Relaxed surfaces of BaMo2P4O14 (C2/c)

Miller indices refer to the conventional cell with roughly a = 10.8 Å, b = 10.6 Å, c = 9.8 Å, beta = 103.6°. A slab's termination, or an adsorbate's site, needn't be the most stable one. Unless it was free, the lattice is the bulk crystal's, which may come from another functional.

A (010) slab (4 Ba, 8 Mo, 56 O and 16 P atoms, net moment 12 μB), relaxed in r2SCAN+U:
84
Lattice="9.8701 0 0 2.5746 10.5753 0 0 0 28.012" pbc="T T F"
O 3.309 10.374 7.787
O 3.855 0.467 7.9
Ba 1.871 1.975 8.078
P 4.52 0.51 9.242
O 6.022 0.458 9.229
P 2.954 9.99 9.193
O 11.342 9.929 9.427
O 3.54 8.496 9.456
O 4.103 2.119 9.644
O 1.112 0.387 10.166
O 6.481 10.217 10.324
O 2.553 3.825 10.411
O 4.838 6.637 10.415
O 7.979 2.04 10.702
P 3.766 7.644 10.783
O 9.307 8.553 10.768
Mo 9.925 10.57 10.774
P 3.691 2.933 10.948
O 9.748 3.722 11.2
O 2.458 6.962 11.186
O 4.885 3.718 11.444
Mo 1.287 5.22 11.423
O 7.518 6.935 11.411
Mo 6.134 5.42 11.474
P 8.512 3.007 11.724
P 8.799 7.615 11.822
Mo 5.03 10.552 11.798
O 4.136 8.608 11.907
O 3.267 1.949 12.017
O 7.473 3.967 12.293
O 9.861 6.633 12.326
O 5.968 0.388 12.402
O 11.341 10.265 12.363
O 8.903 2.158 13.043
O 2.15 5.076 13.246
O 8.541 8.508 13.156
O 1.067 0.635 13.251
P 9.442 0.677 13.308
O 5.283 5.642 13.294
O 6.404 9.886 13.27
P 7.899 9.96 13.354
Ba 1.99 7.956 13.912
Ba 5.647 2.667 14.102
O 8.93 0.356 14.718
O 10.051 4.599 14.744
P 1.675 4.672 14.66
P 5.794 5.963 14.705
O 7.289 5.92 14.762
O 8.374 10.363 14.768
O 2.317 3.221 14.858
O 5.257 7.445 14.969
O 5.118 4.977 15.649
O 2.319 5.676 15.613
O 3.642 1.348 15.685
O 3.82 9.251 15.717
O 9.487 7.238 15.997
O 7.783 3.321 16.108
P 2.578 2.328 16.19
Mo 8.678 5.265 16.217
P 4.863 8.294 16.287
Mo 9.782 0.132 16.538
O 1.299 1.644 16.602
O 11.104 9.008 16.571
Mo 7.509 10.508 16.59
O 6.109 1.672 16.829
O 6.095 9.015 16.81
P 9.911 8.222 17.066
P 7.415 2.357 17.232
O 3.086 3.265 17.245
Mo 3.703 5.283 17.239
O 4.334 7.328 17.31
O 8.49 1.352 17.6
O 8.772 9.112 17.604
O 10.129 4.931 17.691
O 7.335 5.675 17.85
O 10.324 7.408 18.37
O 7.188 3.208 18.558
O 5.12 4.642 18.586
P 6.601 4.702 18.822
O 2.375 5.748 18.784
P 10.743 5.799 18.772
Ba 8.094 7.261 19.938
O 10.079 5.756 20.114
O 6.955 5.085 20.228
